Relaxed structures: Pt(111) on LiGaO2(100) (β-NaFeO2 structure)

The metal film is strained to fit the substrate, and the learned potential PET-MAD placed it. DFT then relaxed the substrate's upper half and the film's two nearest planes, with the rest of the film rigid.

The substrate's slab alone (24 Ga, 24 Li and 48 O atoms), relaxed in r2SCAN+rVV10:
96
Lattice="0 4.9863 0 -18.9941 0 0 0 0 28.9601" pbc="T T F"
O -15.063 0.642 5.5
O -8.732 0.642 5.5
O -2.401 0.642 5.5
Li -18.28 2.515 5.519
Li -15.003 2.503 5.521
Li -11.949 2.515 5.519
Li -8.672 2.503 5.521
Li -5.618 2.515 5.519
Li -2.34 2.503 5.521
O -18.22 0.669 5.578
O -11.889 0.669 5.578
O -5.557 0.669 5.578
Ga -16.633 0.051 6.17
Ga -10.302 0.051 6.17
Ga -3.971 0.051 6.17
O -13.473 3.185 6.207
O -7.142 3.185 6.207
O -0.811 3.185 6.207
O -16.655 3.185 6.326
O -10.323 3.185 6.326
O -3.992 3.185 6.326
Ga -13.483 4.982 6.258
Ga -7.151 4.982 6.258
Ga -0.82 4.982 6.258
Li -13.45 2.545 7.984
Li -7.119 2.545 7.984
Li -0.788 2.545 7.984
O -13.533 0.578 8.069
O -7.202 0.578 8.069
O -0.87 0.578 8.069
O -16.563 0.679 8.064
O -10.231 0.679 8.064
O -3.9 0.679 8.064
Ga -16.633 2.577 8.057
Ga -10.301 2.577 8.057
Ga -3.97 2.577 8.057
O -15.106 3.165 8.901
O -8.775 3.165 8.901
O -2.443 3.165 8.901
Ga -15.03 0.029 8.968
Ga -8.699 0.029 8.968
Ga -2.368 0.029 8.968
Li -18.207 0.05 8.96
Li -11.876 0.05 8.96
Li -5.544 0.05 8.96
O -18.129 3.073 9.004
O -11.797 3.073 9.004
O -5.466 3.073 9.004
O -15.024 0.573 10.733
O -8.693 0.573 10.733
O -2.362 0.573 10.733
O -18.279 0.689 10.805
O -11.948 0.689 10.805
O -5.617 0.689 10.805
Li -15.079 2.549 10.79
Li -8.748 2.549 10.79
Li -2.416 2.549 10.79
Ga -18.198 2.551 10.773
Ga -11.867 2.551 10.773
Ga -5.535 2.551 10.773
O -13.419 3.177 11.55
O -7.088 3.177 11.55
O -0.756 3.177 11.55
Li -16.686 0.042 11.617
Ga -13.465 0.031 11.582
Li -10.355 0.042 11.617
Ga -7.133 0.031 11.582
Li -4.023 0.042 11.617
Ga -0.802 0.031 11.582
O -16.707 3.065 11.724
O -10.376 3.065 11.724
O -4.044 3.065 11.724
O -13.585 0.595 13.367
O -7.254 0.595 13.367
O -0.922 0.595 13.367
O -16.66 0.683 13.566
O -10.329 0.683 13.566
O -3.998 0.683 13.566
Li -13.477 2.536 13.55
Li -7.145 2.536 13.55
Li -0.814 2.536 13.55
Ga -16.821 2.56 13.556
Ga -10.49 2.56 13.556
Ga -4.158 2.56 13.556
Ga -15.119 4.877 13.963
Ga -8.788 4.877 13.963
Ga -2.456 4.877 13.963
O -15.179 3.138 14.248
O -8.848 3.138 14.248
O -2.517 3.138 14.248
O -18.285 3.127 14.342
O -11.953 3.127 14.342
O -5.622 3.127 14.342
Li -18.309 4.934 14.289
Li -11.977 4.934 14.289
Li -5.646 4.934 14.289

The strained film alone (56 Pt atoms), relaxed in r2SCAN+rVV10:
56
Lattice="0 4.9863 0 -18.9941 0 0 0 0 28.9601" pbc="T T F"
Pt -17.34 0.804 16.657
Pt -14.627 0.804 16.657
Pt -11.914 0.804 16.657
Pt -9.2 0.804 16.657
Pt -6.487 0.804 16.657
Pt -3.773 0.804 16.657
Pt -1.06 0.804 16.657
Pt -18.697 3.297 16.657
Pt -15.984 3.297 16.657
Pt -13.27 3.297 16.657
Pt -10.557 3.297 16.657
Pt -7.843 3.297 16.657
Pt -5.13 3.297 16.657
Pt -2.416 3.297 16.657
Pt -17.339 2.417 18.906
Pt -14.625 2.417 18.906
Pt -11.912 2.417 18.906
Pt -9.198 2.417 18.906
Pt -6.485 2.417 18.906
Pt -3.772 2.417 18.906
Pt -1.058 2.417 18.906
Pt -18.695 4.91 18.906
Pt -15.982 4.91 18.906
Pt -13.269 4.91 18.906
Pt -10.555 4.91 18.906
Pt -7.842 4.91 18.906
Pt -5.128 4.91 18.906
Pt -2.415 4.91 18.906
Pt -18.694 1.562 21.12
Pt -15.98 1.562 21.12
Pt -13.267 1.562 21.12
Pt -10.553 1.562 21.12
Pt -7.84 1.562 21.12
Pt -5.126 1.562 21.12
Pt -2.413 1.562 21.12
Pt -17.337 4.055 21.12
Pt -14.623 4.055 21.12
Pt -11.91 4.055 21.12
Pt -9.197 4.055 21.12
Pt -6.483 4.055 21.12
Pt -3.77 4.055 21.12
Pt -1.056 4.055 21.12
Pt -17.337 0.731 23.386
Pt -14.623 0.731 23.386
Pt -11.91 0.731 23.386
Pt -9.197 0.731 23.386
Pt -6.483 0.731 23.386
Pt -3.77 0.731 23.386
Pt -1.056 0.731 23.386
Pt -18.694 3.224 23.386
Pt -15.98 3.224 23.386
Pt -13.267 3.224 23.386
Pt -10.553 3.224 23.386
Pt -7.84 3.224 23.386
Pt -5.126 3.224 23.386
Pt -2.413 3.224 23.386
